Relaxed surfaces of RbPB2O6 (I41/acd)

Miller indices refer to the conventional cell with roughly a = 12.3 Å, c = 12.3 Å. A slab's termination, or an adsorbate's site, needn't be the most stable one. Unless it was free, the lattice is the bulk crystal's, which may come from another functional.

A (001) slab (32 B, 96 O, 16 P and 16 Rb atoms), relaxed in r2SCAN:
160
Lattice="12.249 0 0 0 12.249 0 0 0 27.6176" pbc="T T F"
O 10.933 1.568 7.896
O 1.316 4.557 7.896
O 7.44 7.692 7.896
O 4.808 10.681 7.896
Rb 1.479 1.621 8.807
Rb 10.77 4.503 8.807
Rb 4.646 7.746 8.807
Rb 7.603 10.628 8.807
O 8.688 1.153 9.045
O 3.561 4.972 9.045
O 9.686 7.277 9.045
O 2.563 11.096 9.045
P 10.27 1.056 9.109
B 7.609 2.041 9.149
B 4.64 4.083 9.149
P 1.979 5.068 9.109
P 8.103 7.181 9.109
B 10.764 8.166 9.149
B 1.484 10.208 9.149
P 4.146 11.193 9.109
O 4.384 2.764 9.165
O 7.865 3.36 9.165
O 1.741 8.889 9.165
O 10.508 9.485 9.165
O 6.43 1.393 9.27
O 5.819 4.732 9.27
O 11.943 7.517 9.27
O 0.306 10.856 9.27
O 4.231 0.466 9.372
O 8.018 5.659 9.372
O 1.893 6.59 9.372
O 10.356 11.783 9.372
B 5.081 1.615 9.691
B 7.168 4.509 9.691
B 1.044 7.74 9.691
B 11.205 10.634 9.691
O 10.748 1.859 10.349
O 1.5 4.266 10.349
O 7.625 7.983 10.349
O 4.624 10.39 10.349
O 5.107 1.76 11.21
O 7.142 4.364 11.21
O 1.018 7.885 11.21
O 11.231 10.489 11.21
O 0.409 1.422 11.765
B 11.248 1.66 11.759
B 1 4.465 11.759
O 11.84 4.703 11.765
O 5.715 7.546 11.765
B 7.125 7.784 11.759
B 5.124 10.589 11.759
O 6.533 10.827 11.765
O 2.758 1.423 12.087
O 9.49 4.702 12.087
O 3.366 7.547 12.087
O 8.883 10.826 12.087
O 10.464 0.429 12.287
P 4.233 1.093 12.295
P 8.016 5.031 12.295
O 1.785 5.696 12.287
O 7.91 6.553 12.287
P 1.892 7.218 12.295
P 10.357 11.155 12.295
O 4.339 11.82 12.287
Rb 7.746 1.46 12.417
Rb 4.503 4.665 12.417
Rb 10.628 7.584 12.417
Rb 1.621 10.789 12.417
B 1.407 2.046 12.562
O 10.737 2.683 12.595
O 1.512 3.442 12.595
B 10.842 4.079 12.562
B 4.718 8.17 12.562
O 7.636 8.807 12.595
O 4.613 9.566 12.595
B 7.531 10.203 12.562
O 4.859 1.605 13.589
O 7.39 4.519 13.589
O 1.266 7.73 13.589
O 10.983 10.644 13.589
O 1.266 1.605 14.028
O 10.983 4.519 14.028
O 4.859 7.73 14.028
O 7.39 10.644 14.028
O 7.636 2.683 15.022
O 4.613 3.442 15.022
O 10.737 8.807 15.022
O 1.512 9.566 15.022
B 4.718 2.046 15.056
B 7.531 4.079 15.056
B 1.407 8.17 15.056
B 10.842 10.203 15.056
Rb 10.628 1.46 15.201
Rb 1.621 4.665 15.201
Rb 7.746 7.584 15.201
Rb 4.503 10.789 15.201
O 7.91 0.429 15.331
P 1.892 1.093 15.322
P 10.357 5.031 15.322
O 4.339 5.696 15.331
O 10.464 6.553 15.331
P 4.233 7.218 15.322
P 8.016 11.155 15.322
O 1.785 11.82 15.331
O 3.366 1.423 15.53
O 8.883 4.702 15.53
O 2.758 7.547 15.53
O 9.49 10.826 15.53
O 5.715 1.422 15.853
B 7.125 1.66 15.858
B 5.124 4.465 15.858
O 6.533 4.703 15.853
O 0.409 7.546 15.853
B 11.248 7.784 15.858
B 1 10.589 15.858
O 11.84 10.827 15.853
O 1.018 1.76 16.408
O 11.231 4.364 16.408
O 5.107 7.885 16.408
O 7.142 10.489 16.408
O 7.625 1.859 17.268
O 4.624 4.266 17.268
O 10.748 7.983 17.268
O 1.5 10.39 17.268
B 1.044 1.615 17.927
B 11.205 4.509 17.927
B 5.081 7.74 17.927
B 7.168 10.634 17.927
O 1.893 0.466 18.246
O 10.356 5.659 18.246
O 4.231 6.59 18.246
O 8.018 11.783 18.246
O 11.943 1.393 18.347
O 0.306 4.732 18.347
O 6.43 7.517 18.347
O 5.819 10.856 18.347
P 8.103 1.056 18.509
B 10.764 2.041 18.468
O 1.741 2.764 18.452
O 10.508 3.36 18.452
B 1.484 4.083 18.468
P 4.146 5.068 18.509
P 10.27 7.181 18.509
B 7.609 8.166 18.468
O 4.384 8.889 18.452
O 7.865 9.485 18.452
B 4.64 10.208 18.468
P 1.979 11.193 18.509
O 9.686 1.153 18.572
O 2.563 4.972 18.572
O 8.688 7.277 18.572
O 3.561 11.096 18.572
Rb 4.646 1.621 18.811
Rb 7.603 4.503 18.811
Rb 1.479 7.746 18.811
Rb 10.77 10.628 18.811
O 7.44 1.568 19.722
O 4.808 4.557 19.722
O 10.933 7.692 19.722
O 1.316 10.681 19.722
